Relaxed structures from a DFT study of Te at the Σ9 (221)[1-10] symmetric tilt grain boundary in fcc Ag

They can include metastable forms and reference structures, such as a clean host or a free molecule. Learned potentials proposed many of the starting structures, and made any amorphous part.

A periodic cell (Ag119Te), relaxed in r2SCAN with the first 18 atoms held:
120
Lattice="8.7081 0 0 0 8.7081 0 0 0 27.9773" pbc="T T T"
Ag 1.451 1.013 0.616
Ag 4.354 1.013 0.616
Ag 7.257 1.013 0.616
Ag 0 3.361 1.223
Ag 2.903 3.361 1.223
Ag 5.805 3.361 1.223
Ag 1.451 5.84 1.803
Ag 4.354 5.84 1.803
Ag 7.257 5.84 1.803
Ag 0 1.486 26.174
Ag 2.903 1.486 26.174
Ag 5.805 1.486 26.174
Ag 1.451 7.715 26.754
Ag 4.354 7.715 26.754
Ag 7.257 7.715 26.754
Ag 0 5.367 27.361
Ag 2.903 5.367 27.361
Ag 5.805 5.367 27.361
Ag 2.901 8.197 2.518
Ag 5.804 8.196 2.518
Ag 8.707 8.199 2.523
Ag 1.453 1.915 3.274
Ag 4.351 1.919 3.278
Ag 7.253 1.917 3.276
Ag 2.899 4.372 3.892
Ag 5.8 4.37 3.894
Ag 8.705 4.367 3.889
Ag 1.446 6.774 4.557
Ag 4.346 6.777 4.563
Ag 7.25 6.773 4.559
Ag 2.896 0.462 5.29
Ag 5.796 0.464 5.292
Ag 8.701 0.464 5.284
Ag 1.445 2.904 5.938
Ag 4.345 2.903 5.947
Ag 7.245 2.906 5.938
Ag 2.892 5.334 6.609
Ag 5.791 5.333 6.609
Ag 8.697 5.329 6.601
Ag 1.439 7.72 7.312
Ag 4.338 7.72 7.329
Ag 7.241 7.722 7.315
Ag 2.889 1.439 7.993
Ag 5.79 1.441 7.994
Ag 8.693 1.429 7.972
Ag 1.439 3.884 8.633
Ag 4.34 3.885 8.641
Ag 7.239 3.884 8.633
Ag 2.889 6.285 9.372
Ag 5.784 6.283 9.372
Ag 8.691 6.287 9.356
Ag 1.444 8.676 10.041
Ag 7.233 8.675 10.046
Ag 4.339 8.681 10.053
Ag 8.689 2.398 10.596
Ag 2.898 2.436 10.663
Ag 5.776 2.437 10.666
Ag 1.456 4.88 11.367
Ag 4.335 4.874 11.426
Ag 7.212 4.878 11.366
Ag 2.886 7.217 12.18
Ag 5.788 7.219 12.179
Ag 8.692 7.241 12.155
Ag 1.464 0.958 12.709
Ag 4.334 0.983 12.72
Ag 7.202 0.962 12.711
Ag 2.946 3.347 13.386
Ag 5.725 3.351 13.386
Te 8.69 3.379 13.419
Ag 1.442 7.71 14.611
Ag 4.344 7.728 14.608
Ag 7.246 7.712 14.611
Ag 2.915 5.374 15.25
Ag 5.778 5.377 15.251
Ag 8.698 5.406 15.353
Ag 4.34 2.891 15.84
Ag 1.483 2.898 15.92
Ag 7.199 2.894 15.916
Ag 2.891 0.519 16.549
Ag 5.794 0.518 16.549
Ag 8.696 0.518 16.562
Ag 1.454 6.812 17.316
Ag 4.346 6.824 17.308
Ag 7.237 6.811 17.318
Ag 2.896 4.366 17.942
Ag 5.794 4.366 17.941
Ag 8.699 4.356 17.982
Ag 1.442 1.94 18.611
Ag 4.344 1.949 18.599
Ag 7.248 1.939 18.612
Ag 8.699 8.249 19.336
Ag 2.896 8.258 19.331
Ag 5.796 8.257 19.333
Ag 1.446 5.821 19.999
Ag 4.348 5.815 19.983
Ag 7.246 5.822 20
Ag 2.893 3.387 20.654
Ag 5.798 3.387 20.656
Ag 8.698 3.383 20.671
Ag 1.443 0.992 21.362
Ag 4.348 0.993 21.357
Ag 7.248 0.991 21.363
Ag 2.902 7.275 22.035
Ag 5.797 7.276 22.037
Ag 8.702 7.273 22.045
Ag 1.446 4.827 22.692
Ag 4.348 4.828 22.685
Ag 7.25 4.828 22.693
Ag 2.899 2.429 23.411
Ag 5.799 2.427 23.412
Ag 8.702 2.429 23.42
Ag 1.449 0.023 24.083
Ag 4.351 0.026 24.086
Ag 7.251 0.024 24.084
Ag 2.9 6.276 24.7
Ag 5.802 6.275 24.7
Ag 8.703 6.274 24.704
Ag 1.452 3.844 25.459
Ag 4.352 3.843 25.457
Ag 7.255 3.844 25.458

A periodic cell (Ag119Te), relaxed in r2SCAN with the first 18 atoms held:
120
Lattice="8.7081 0 0 0 8.7081 0 0 0 27.9773" pbc="T T T"
Ag 1.451 1.013 0.616
Ag 4.354 1.013 0.616
Ag 7.257 1.013 0.616
Ag 0 3.361 1.223
Ag 2.903 3.361 1.223
Ag 5.805 3.361 1.223
Ag 1.451 5.84 1.803
Ag 4.354 5.84 1.803
Ag 7.257 5.84 1.803
Ag 0 1.486 26.174
Ag 2.903 1.486 26.174
Ag 5.805 1.486 26.174
Ag 1.451 7.715 26.754
Ag 4.354 7.715 26.754
Ag 7.257 7.715 26.754
Ag 0 5.367 27.361
Ag 2.903 5.367 27.361
Ag 5.805 5.367 27.361
Ag 2.9 8.198 2.52
Ag 5.803 8.196 2.522
Ag 8.706 8.195 2.521
Ag 1.445 1.914 3.277
Ag 4.346 1.916 3.28
Ag 7.25 1.914 3.279
Ag 2.894 4.365 3.895
Ag 5.797 4.365 3.897
Ag 8.701 4.365 3.891
Ag 1.445 6.773 4.562
Ag 4.345 6.774 4.564
Ag 7.245 6.774 4.561
Ag 2.89 0.462 5.291
Ag 5.79 0.461 5.291
Ag 8.695 0.46 5.286
Ag 1.436 2.893 5.945
Ag 7.239 2.896 5.948
Ag 4.337 2.895 5.952
Ag 2.889 5.324 6.613
Ag 5.785 5.327 6.614
Ag 8.691 5.319 6.595
Ag 1.436 7.724 7.317
Ag 4.336 7.721 7.323
Ag 7.235 7.723 7.316
Ag 2.885 1.432 8.001
Ag 5.78 1.431 8.002
Ag 8.686 1.433 7.995
Ag 1.433 3.867 8.639
Ag 7.236 3.867 8.643
Ag 4.333 3.868 8.65
Ag 8.688 6.263 9.306
Ag 2.891 6.279 9.371
Ag 5.78 6.279 9.373
Ag 1.441 8.692 10.041
Ag 7.221 8.693 10.038
Ag 4.331 8.679 10.076
Ag 2.886 2.415 10.684
Ag 5.777 2.419 10.681
Ag 8.686 2.411 10.684
Ag 1.469 4.784 11.372
Ag 4.336 4.849 11.414
Ag 7.203 4.784 11.373
Ag 2.944 7.216 12.205
Ag 5.731 7.219 12.204
Te 8.69 7.116 12.312
Ag 4.329 1.014 12.768
Ag 1.471 1.055 12.78
Ag 7.187 1.055 12.777
Ag 2.898 3.382 13.384
Ag 5.772 3.383 13.383
Ag 8.688 3.362 13.389
Ag 4.344 7.751 14.647
Ag 1.492 7.781 14.7
Ag 7.199 7.784 14.7
Ag 2.894 5.383 15.24
Ag 5.793 5.382 15.241
Ag 8.698 5.377 15.278
Ag 1.439 2.897 15.801
Ag 4.34 2.91 15.815
Ag 7.239 2.896 15.801
Ag 2.898 0.562 16.581
Ag 5.79 0.561 16.582
Ag 8.698 0.559 16.584
Ag 1.443 6.82 17.321
Ag 4.345 6.822 17.306
Ag 7.248 6.821 17.322
Ag 2.892 4.364 17.914
Ag 5.794 4.362 17.918
Ag 8.696 4.355 17.925
Ag 1.444 1.969 18.61
Ag 4.348 1.966 18.607
Ag 7.247 1.969 18.61
Ag 2.899 8.268 19.332
Ag 5.795 8.269 19.334
Ag 8.7 8.268 19.337
Ag 1.442 5.822 19.978
Ag 4.346 5.821 19.971
Ag 7.247 5.821 19.979
Ag 2.898 3.401 20.652
Ag 5.797 3.4 20.655
Ag 8.7 3.399 20.659
Ag 1.446 0.999 21.362
Ag 4.349 1.003 21.366
Ag 7.25 1.001 21.364
Ag 2.897 7.277 22.026
Ag 5.798 7.276 22.026
Ag 8.701 7.276 22.033
Ag 1.446 4.835 22.684
Ag 4.348 4.838 22.682
Ag 7.249 4.835 22.683
Ag 2.9 2.437 23.413
Ag 5.802 2.436 23.414
Ag 8.704 2.435 23.413
Ag 1.448 0.025 24.082
Ag 4.35 0.025 24.081
Ag 7.252 0.026 24.081
Ag 2.899 6.28 24.695
Ag 5.8 6.278 24.696
Ag 8.702 6.277 24.698
Ag 1.45 3.847 25.457
Ag 4.353 3.848 25.451
Ag 7.255 3.847 25.454

A periodic cell (Ag119Te), relaxed in r2SCAN with the first 18 atoms held:
120
Lattice="8.7081 0 0 0 8.7081 0 0 0 27.9773" pbc="T T T"
Ag 1.451 1.013 0.616
Ag 4.354 1.013 0.616
Ag 7.257 1.013 0.616
Ag 0 3.361 1.223
Ag 2.903 3.361 1.223
Ag 5.805 3.361 1.223
Ag 1.451 5.84 1.803
Ag 4.354 5.84 1.803
Ag 7.257 5.84 1.803
Ag 0 1.486 26.174
Ag 2.903 1.486 26.174
Ag 5.805 1.486 26.174
Ag 1.451 7.715 26.754
Ag 4.354 7.715 26.754
Ag 7.257 7.715 26.754
Ag 0 5.367 27.361
Ag 2.903 5.367 27.361
Ag 5.805 5.367 27.361
Ag -0.001 8.2 2.524
Ag 2.903 8.198 2.52
Ag 5.804 8.2 2.524
Ag 1.449 1.918 3.278
Ag 4.352 1.922 3.28
Ag 7.254 1.921 3.282
Ag 2.896 4.374 3.893
Ag 5.798 4.375 3.896
Ag 8.703 4.373 3.894
Ag 1.446 6.782 4.567
Ag 4.348 6.779 4.564
Ag 7.251 6.78 4.567
Ag 2.895 0.47 5.292
Ag 5.796 0.47 5.295
Ag 8.7 0.472 5.295
Ag 1.441 2.91 5.943
Ag 4.345 2.909 5.947
Ag 7.244 2.908 5.948
Ag 2.889 5.338 6.612
Ag 5.793 5.339 6.615
Ag 8.697 5.34 6.614
Ag 1.438 7.734 7.329
Ag 4.342 7.732 7.323
Ag 7.242 7.736 7.324
Ag 2.89 1.444 7.998
Ag 5.792 1.444 8.005
Ag 8.694 1.443 8.001
Ag 1.435 3.889 8.641
Ag 4.341 3.894 8.638
Ag 7.24 3.891 8.639
Ag 2.891 6.302 9.371
Ag 5.791 6.295 9.366
Ag 8.693 6.302 9.375
Ag 1.437 8.68 10.056
Ag 4.348 8.684 10.067
Ag 7.237 8.686 10.072
Ag 2.916 2.467 10.647
Ag 8.662 2.464 10.648
Ag 5.789 2.447 10.676
Ag 1.439 4.871 11.384
Ag 4.354 4.871 11.392
Ag 7.228 4.872 11.392
Ag 2.929 7.141 12.198
Ag 8.656 7.136 12.202
Ag 5.794 7.232 12.179
Te 1.435 1.021 12.84
Ag 4.395 1.027 12.762
Ag 7.182 1.029 12.768
Ag 5.789 3.405 13.371
Ag 2.934 3.47 13.372
Ag 8.646 3.47 13.37
Ag 4.358 7.719 14.621
Ag 7.225 7.714 14.621
Ag 1.438 7.658 14.665
Ag 2.904 5.379 15.274
Ag 5.793 5.365 15.254
Ag 8.685 5.377 15.273
Ag 1.439 2.928 15.837
Ag 4.342 2.895 15.811
Ag 7.241 2.897 15.813
Ag 5.792 0.542 16.539
Ag 2.892 0.532 16.562
Ag 8.692 0.53 16.564
Ag 1.439 6.812 17.328
Ag 4.345 6.824 17.306
Ag 7.241 6.821 17.309
Ag 2.896 4.354 17.933
Ag 5.794 4.364 17.923
Ag 8.691 4.353 17.934
Ag 1.442 1.947 18.596
Ag 4.346 1.95 18.591
Ag 7.242 1.952 18.592
Ag 2.895 8.262 19.334
Ag 5.795 8.262 19.324
Ag 8.695 8.261 19.336
Ag 1.441 5.815 19.981
Ag 4.345 5.82 19.976
Ag 7.248 5.82 19.978
Ag 2.895 3.386 20.648
Ag 5.798 3.39 20.643
Ag 8.699 3.386 20.65
Ag 1.443 0.995 21.36
Ag 4.347 0.996 21.358
Ag 7.248 0.995 21.357
Ag 2.894 7.272 22.032
Ag 5.799 7.275 22.026
Ag 8.699 7.271 22.033
Ag 1.444 4.83 22.681
Ag 4.35 4.83 22.678
Ag 7.25 4.831 22.68
Ag 2.897 2.431 23.41
Ag 5.8 2.432 23.407
Ag 8.703 2.432 23.411
Ag 1.445 0.024 24.083
Ag 4.35 0.024 24.082
Ag 7.251 0.024 24.081
Ag 2.897 6.276 24.697
Ag 5.801 6.277 24.695
Ag 8.702 6.275 24.697
Ag 1.45 3.846 25.452
Ag 4.353 3.845 25.453
Ag 7.256 3.847 25.451

A periodic cell (Ag119Te), relaxed in r2SCAN with the first 18 atoms held:
120
Lattice="8.7081 0 0 0 8.7081 0 0 0 27.9773" pbc="T T T"
Ag 1.451 1.013 0.616
Ag 4.354 1.013 0.616
Ag 7.257 1.013 0.616
Ag 0 3.361 1.223
Ag 2.903 3.361 1.223
Ag 5.805 3.361 1.223
Ag 1.451 5.84 1.803
Ag 4.354 5.84 1.803
Ag 7.257 5.84 1.803
Ag 0 1.486 26.174
Ag 2.903 1.486 26.174
Ag 5.805 1.486 26.174
Ag 1.451 7.715 26.754
Ag 4.354 7.715 26.754
Ag 7.257 7.715 26.754
Ag 0 5.367 27.361
Ag 2.903 5.367 27.361
Ag 5.805 5.367 27.361
Ag 2.899 8.2 2.522
Ag 5.8 8.201 2.526
Ag 8.705 8.2 2.524
Ag 1.447 1.921 3.283
Ag 4.348 1.921 3.28
Ag 7.252 1.922 3.282
Ag 2.895 4.374 3.895
Ag 5.796 4.375 3.898
Ag 8.699 4.377 3.897
Ag 1.44 6.782 4.562
Ag 4.343 6.782 4.566
Ag 7.244 6.781 4.565
Ag 2.889 0.472 5.292
Ag 5.791 0.474 5.297
Ag 8.693 0.474 5.292
Ag 4.342 2.911 5.949
Ag 1.435 2.913 5.95
Ag 7.237 2.916 5.951
Ag 2.887 5.339 6.616
Ag 5.789 5.345 6.62
Ag 8.691 5.338 6.617
Ag 1.431 7.744 7.316
Ag 4.339 7.743 7.322
Ag 7.231 7.741 7.323
Ag 2.884 1.46 7.999
Ag 5.784 1.455 8.005
Ag 8.685 1.46 8
Ag 1.431 3.881 8.646
Ag 4.343 3.888 8.658
Ag 7.23 3.889 8.661
Ag 2.91 6.325 9.337
Ag 8.657 6.326 9.335
Ag 5.782 6.293 9.397
Ag 1.431 0.008 10.049
Ag 4.343 8.701 10.061
Ag 7.227 8.703 10.06
Ag 2.913 2.391 10.694
Ag 5.786 2.445 10.702
Ag 8.658 2.391 10.695
Te 1.427 4.936 11.54
Ag 4.384 4.87 11.467
Ag 7.182 4.871 11.469
Ag 5.784 7.247 12.193
Ag 2.927 7.317 12.197
Ag 8.64 7.321 12.192
Ag 1.427 0.995 12.782
Ag 4.341 0.987 12.772
Ag 7.218 0.99 12.774
Ag 5.781 3.323 13.407
Ag 2.928 3.288 13.454
Ag 8.636 3.287 13.455
Ag 1.438 7.704 14.635
Ag 4.342 7.699 14.633
Ag 7.244 7.703 14.634
Ag 5.793 5.349 15.23
Ag 2.896 5.348 15.27
Ag 8.692 5.348 15.273
Ag 1.433 2.877 15.84
Ag 4.341 2.876 15.847
Ag 7.233 2.874 15.848
Ag 2.889 0.517 16.555
Ag 5.791 0.515 16.551
Ag 8.694 0.514 16.559
Ag 1.443 6.798 17.308
Ag 4.351 6.796 17.307
Ag 7.242 6.799 17.306
Ag 2.89 4.344 17.938
Ag 5.794 4.346 17.925
Ag 8.697 4.341 17.94
Ag 1.44 1.935 18.602
Ag 4.345 1.938 18.599
Ag 7.244 1.937 18.601
Ag 2.896 8.245 19.323
Ag 5.8 8.247 19.327
Ag 8.699 8.245 19.325
Ag 1.442 5.808 19.983
Ag 4.346 5.805 19.98
Ag 7.248 5.806 19.979
Ag 2.894 3.378 20.652
Ag 5.797 3.38 20.652
Ag 8.698 3.376 20.654
Ag 1.444 0.981 21.358
Ag 4.348 0.986 21.356
Ag 7.251 0.985 21.358
Ag 2.897 7.265 22.028
Ag 5.8 7.265 22.028
Ag 8.701 7.266 22.03
Ag 1.443 4.824 22.684
Ag 4.347 4.824 22.684
Ag 7.25 4.824 22.684
Ag 2.897 2.424 23.41
Ag 5.801 2.424 23.41
Ag 8.703 2.423 23.41
Ag 1.448 0.02 24.081
Ag 4.351 0.019 24.08
Ag 7.253 0.021 24.079
Ag 2.897 6.274 24.696
Ag 5.801 6.274 24.696
Ag 8.703 6.273 24.697
Ag 1.45 3.843 25.455
Ag 4.352 3.842 25.454
Ag 7.255 3.841 25.455

A periodic cell (Ag119Te), relaxed in r2SCAN with the first 18 atoms held:
120
Lattice="8.7081 0 0 0 8.7081 0 0 0 27.9773" pbc="T T T"
Ag 1.451 1.013 0.616
Ag 4.354 1.013 0.616
Ag 7.257 1.013 0.616
Ag 0 3.361 1.223
Ag 2.903 3.361 1.223
Ag 5.805 3.361 1.223
Ag 1.451 5.84 1.803
Ag 4.354 5.84 1.803
Ag 7.257 5.84 1.803
Ag 0 1.486 26.174
Ag 2.903 1.486 26.174
Ag 5.805 1.486 26.174
Ag 1.451 7.715 26.754
Ag 4.354 7.715 26.754
Ag 7.257 7.715 26.754
Ag 0 5.367 27.361
Ag 2.903 5.367 27.361
Ag 5.805 5.367 27.361
Ag 2.901 8.196 2.522
Ag 5.802 8.197 2.526
Ag 8.704 8.199 2.525
Ag 1.445 1.916 3.276
Ag 4.348 1.917 3.279
Ag 7.248 1.916 3.279
Ag 2.892 4.365 3.895
Ag 5.794 4.368 3.9
Ag 8.696 4.367 3.896
Ag 1.44 6.767 4.557
Ag 4.346 6.771 4.566
Ag 7.242 6.774 4.568
Ag 2.892 0.463 5.292
Ag 5.792 0.465 5.297
Ag 8.692 0.462 5.293
Ag 1.431 2.902 5.945
Ag 4.34 2.904 5.948
Ag 7.233 2.901 5.95
Ag 2.889 5.326 6.618
Ag 5.786 5.325 6.623
Ag 8.685 5.326 6.619
Ag 1.432 7.698 7.282
Ag 4.346 7.718 7.332
Ag 7.229 7.719 7.336
Ag 5.781 1.433 8.025
Ag 2.911 1.471 7.975
Ag 8.655 1.471 7.977
Ag 1.431 3.886 8.656
Ag 4.342 3.874 8.665
Ag 7.227 3.876 8.663
Ag 2.92 6.223 9.392
Ag 8.653 6.224 9.394
Ag 5.788 6.274 9.402
Te 1.431 8.675 10.118
Ag 4.388 8.67 10.116
Ag 7.184 8.671 10.118
Ag 5.78 2.432 10.717
Ag 2.915 2.485 10.731
Ag 8.647 2.486 10.731
Ag 1.43 4.847 11.459
Ag 4.345 4.865 11.455
Ag 7.221 4.868 11.456
Ag 5.787 7.219 12.246
Ag 2.913 7.133 12.353
Ag 8.663 7.135 12.351
Ag 4.324 1.016 12.806
Ag 7.227 1.016 12.81
Ag 1.423 1.064 12.941
Ag 2.894 3.395 13.402
Ag 5.782 3.369 13.396
Ag 8.667 3.397 13.402
Ag 1.443 7.73 14.691
Ag 4.359 7.759 14.672
Ag 7.236 7.756 14.674
Ag 2.903 5.396 15.238
Ag 5.8 5.385 15.23
Ag 8.697 5.394 15.243
Ag 1.438 2.902 15.804
Ag 4.344 2.904 15.818
Ag 7.24 2.906 15.82
Ag 2.894 0.553 16.572
Ag 5.797 0.556 16.579
Ag 8.699 0.552 16.576
Ag 1.446 6.816 17.332
Ag 4.353 6.819 17.315
Ag 7.249 6.818 17.317
Ag 2.896 4.362 17.909
Ag 5.8 4.368 17.918
Ag 8.7 4.362 17.913
Ag 1.445 1.966 18.601
Ag 4.348 1.964 18.605
Ag 7.252 1.965 18.605
Ag 2.899 8.269 19.33
Ag 5.801 8.268 19.333
Ag 8.702 8.268 19.332
Ag 1.445 5.814 19.983
Ag 4.348 5.821 19.977
Ag 7.252 5.82 19.978
Ag 2.898 3.397 20.648
Ag 8.703 3.397 20.65
Ag 5.801 3.396 20.651
Ag 1.446 1 21.362
Ag 4.349 1 21.363
Ag 7.253 1 21.364
Ag 2.897 7.276 22.028
Ag 5.8 7.275 22.028
Ag 8.702 7.276 22.028
Ag 1.446 4.832 22.685
Ag 4.35 4.834 22.682
Ag 7.251 4.835 22.68
Ag 2.9 2.436 23.411
Ag 5.802 2.434 23.411
Ag 8.705 2.436 23.41
Ag 1.447 0.026 24.082
Ag 4.35 0.025 24.082
Ag 7.253 0.025 24.082
Ag 2.899 6.277 24.696
Ag 5.801 6.279 24.697
Ag 8.703 6.277 24.695
Ag 1.451 3.847 25.454
Ag 4.353 3.846 25.457
Ag 7.255 3.847 25.453

A periodic cell (Ag119Te), relaxed in r2SCAN with the first 18 atoms held:
120
Lattice="8.7081 0 0 0 8.7081 0 0 0 27.9773" pbc="T T T"
Ag 1.451 1.013 0.616
Ag 4.354 1.013 0.616
Ag 7.257 1.013 0.616
Ag 0 3.361 1.223
Ag 2.903 3.361 1.223
Ag 5.805 3.361 1.223
Ag 1.451 5.84 1.803
Ag 4.354 5.84 1.803
Ag 7.257 5.84 1.803
Ag 0 1.486 26.174
Ag 2.903 1.486 26.174
Ag 5.805 1.486 26.174
Ag 1.451 7.715 26.754
Ag 4.354 7.715 26.754
Ag 7.257 7.715 26.754
Ag 0 5.367 27.361
Ag 2.903 5.367 27.361
Ag 5.805 5.367 27.361
Ag 2.9 8.199 2.525
Ag 5.804 8.2 2.527
Ag 8.706 8.2 2.522
Ag 1.449 1.923 3.279
Ag 4.35 1.924 3.284
Ag 7.25 1.925 3.279
Ag 2.894 4.381 3.894
Ag 5.794 4.38 3.894
Ag 8.7 4.38 3.892
Ag 1.44 6.784 4.566
Ag 4.341 6.788 4.569
Ag 7.244 6.785 4.568
Ag 2.892 0.475 5.299
Ag 5.791 0.479 5.301
Ag 8.694 0.467 5.28
Ag 1.439 2.924 5.945
Ag 7.238 2.921 5.944
Ag 4.339 2.922 5.953
Ag 2.889 5.359 6.614
Ag 5.781 5.357 6.615
Ag 8.688 5.356 6.618
Ag 1.437 7.745 7.337
Ag 4.334 7.745 7.341
Ag 7.234 7.745 7.34
Ag 8.688 1.437 7.94
Ag 2.893 1.462 8.01
Ag 5.779 1.462 8.013
Ag 1.462 3.941 8.623
Ag 7.203 3.94 8.621
Ag 4.332 3.916 8.665
Ag 2.886 6.315 9.399
Ag 5.78 6.316 9.397
Ag 8.687 6.328 9.4
Ag 4.337 0.012 10.089
Ag 1.473 8.673 10.095
Ag 7.201 8.673 10.097
Ag 2.936 2.475 10.719
Ag 5.729 2.475 10.722
Te 8.686 2.459 10.732
Ag 4.331 4.932 11.46
Ag 1.463 4.992 11.503
Ag 7.198 4.992 11.504
Ag 2.892 7.296 12.215
Ag 5.777 7.299 12.211
Ag 8.689 7.299 12.229
Ag 4.327 1.04 12.818
Ag 1.465 1.028 12.95
Ag 7.188 1.027 12.951
Ag 2.896 3.414 13.395
Ag 5.757 3.417 13.396
Ag 8.683 3.434 13.436
Ag 4.344 7.699 14.632
Ag 1.436 7.659 14.652
Ag 7.247 7.655 14.652
Ag 5.792 5.349 15.285
Ag 8.7 5.346 15.314
Ag 2.899 5.351 15.28
Ag 1.44 2.85 15.798
Ag 4.337 2.856 15.821
Ag 7.233 2.854 15.801
Ag 2.889 0.502 16.547
Ag 8.693 0.504 16.54
Ag 5.792 0.5 16.551
Ag 1.444 6.788 17.331
Ag 4.346 6.793 17.316
Ag 7.245 6.789 17.332
Ag 2.892 4.323 17.927
Ag 5.797 4.323 17.931
Ag 8.698 4.317 17.941
Ag 1.442 1.921 18.585
Ag 4.344 1.921 18.593
Ag 7.246 1.921 18.587
Ag 2.897 8.24 19.33
Ag 5.797 8.239 19.332
Ag 8.699 8.242 19.331
Ag 1.444 5.795 19.987
Ag 4.348 5.796 19.979
Ag 7.251 5.795 19.988
Ag 2.896 3.367 20.646
Ag 5.8 3.367 20.648
Ag 8.701 3.364 20.652
Ag 1.445 0.977 21.359
Ag 4.348 0.977 21.36
Ag 7.248 0.976 21.36
Ag 2.898 7.26 22.031
Ag 5.798 7.259 22.031
Ag 8.701 7.261 22.031
Ag 1.446 4.815 22.683
Ag 4.349 4.816 22.68
Ag 7.252 4.816 22.683
Ag 2.898 2.421 23.408
Ag 5.801 2.42 23.408
Ag 8.703 2.42 23.411
Ag 1.447 0.014 24.083
Ag 4.35 0.016 24.081
Ag 7.252 0.015 24.082
Ag 2.899 6.269 24.697
Ag 5.801 6.269 24.696
Ag 8.704 6.27 24.695
Ag 1.451 3.842 25.455
Ag 4.353 3.842 25.454
Ag 7.256 3.843 25.453

A slab (Ag119Te), relaxed in r2SCAN with the first 18 atoms held:
120
Lattice="8.7081 0 0 0 8.7081 0 0 0 39.79" pbc="T T F"
Ag 0.001 1.473 18.087
Ag 2.904 1.473 18.087
Ag 5.806 1.473 18.087
Ag 1.465 7.703 18.662
Ag 4.367 7.703 18.662
Ag 7.27 7.703 18.662
Ag 0.01 5.354 19.275
Ag 2.913 5.354 19.275
Ag 5.815 5.354 19.275
Ag 1.436 1 20.511
Ag 4.339 1 20.511
Ag 7.242 1 20.511
Ag 2.884 3.349 21.125
Ag 5.787 3.349 21.125
Ag 8.69 3.349 21.125
Ag 1.445 5.827 21.699
Ag 4.348 5.827 21.699
Ag 7.251 5.827 21.699
Ag 1.44 7.706 6.526
Ag 4.343 7.707 6.527
Ag 7.245 7.707 6.527
Ag 2.892 5.327 7.123
Ag 5.794 5.327 7.124
Ag 8.697 5.327 7.125
Ag 1.44 2.941 7.758
Ag 4.343 2.94 7.756
Ag 7.245 2.94 7.757
Ag 2.892 0.561 8.4
Ag 5.795 0.561 8.4
Ag 8.698 0.561 8.4
Ag 1.442 6.815 9.181
Ag 4.344 6.814 9.182
Ag 7.246 6.815 9.181
Ag 2.893 4.362 9.826
Ag 5.795 4.362 9.827
Ag 8.698 4.363 9.827
Ag 1.442 1.935 10.494
Ag 4.344 1.936 10.493
Ag 7.248 1.936 10.493
Ag 2.894 8.249 11.197
Ag 5.797 8.249 11.197
Ag 8.699 8.248 11.196
Ag 1.445 5.814 11.864
Ag 4.347 5.813 11.865
Ag 7.25 5.814 11.864
Ag 2.899 3.38 12.543
Ag 5.801 3.38 12.542
Ag 8.704 3.38 12.542
Ag 1.448 0.977 13.248
Ag 4.351 0.977 13.248
Ag 7.254 0.977 13.248
Ag 2.901 7.264 13.92
Ag 5.804 7.264 13.919
Ag 8.707 7.263 13.921
Ag 1.451 4.821 14.576
Ag 4.354 4.82 14.578
Ag 7.257 4.82 14.577
Ag 0.001 2.418 15.307
Ag 2.904 2.417 15.306
Ag 5.807 2.417 15.306
Ag 1.451 0.013 15.983
Ag 4.354 0.012 15.983
Ag 7.256 0.012 15.982
Ag 0.003 6.263 16.598
Ag 2.906 6.263 16.597
Ag 5.809 6.263 16.596
Ag 1.456 3.834 17.354
Ag 4.358 3.832 17.354
Ag 7.261 3.833 17.355
Ag 2.889 8.188 22.433
Ag 5.794 8.188 22.432
Ag 8.695 8.189 22.436
Ag 1.438 1.908 23.191
Ag 4.337 1.908 23.189
Ag 7.238 1.907 23.191
Ag 2.887 4.368 23.803
Ag 5.789 4.367 23.804
Ag 8.691 4.364 23.802
Ag 1.432 6.774 24.48
Ag 4.337 6.775 24.48
Ag 7.239 6.773 24.48
Ag 2.883 0.463 25.218
Ag 5.782 0.463 25.219
Ag 8.686 0.471 25.22
Ag 1.429 2.91 25.869
Ag 4.33 2.907 25.862
Ag 7.232 2.91 25.868
Ag 2.876 5.332 26.534
Ag 5.781 5.332 26.533
Ag 8.683 5.33 26.533
Ag 1.424 7.734 27.254
Ag 4.325 7.719 27.263
Ag 7.229 7.734 27.252
Ag 2.872 1.459 27.921
Ag 5.774 1.46 27.919
Ag 8.678 1.464 27.939
Ag 1.42 3.896 28.595
Ag 4.323 3.892 28.576
Ag 7.226 3.898 28.597
Ag 2.863 6.275 29.31
Ag 5.782 6.273 29.308
Ag 8.676 6.29 29.291
Ag 1.422 0.024 29.966
Ag 4.322 0.004 29.951
Ag 7.219 0.024 29.966
Ag 2.876 2.471 30.606
Ag 5.765 2.47 30.607
Ag 8.675 2.482 30.625
Ag 1.415 4.907 31.399
Ag 4.32 4.922 31.393
Ag 7.227 4.906 31.399
Ag 2.86 7.306 32.025
Ag 5.78 7.305 32.023
Ag 8.674 7.312 32.001
Ag 4.321 0.976 32.635
Ag 1.429 0.968 32.67
Ag 7.213 0.97 32.667
Ag 2.921 3.365 33.302
Ag 5.721 3.368 33.301
Te 8.677 3.343 33.6
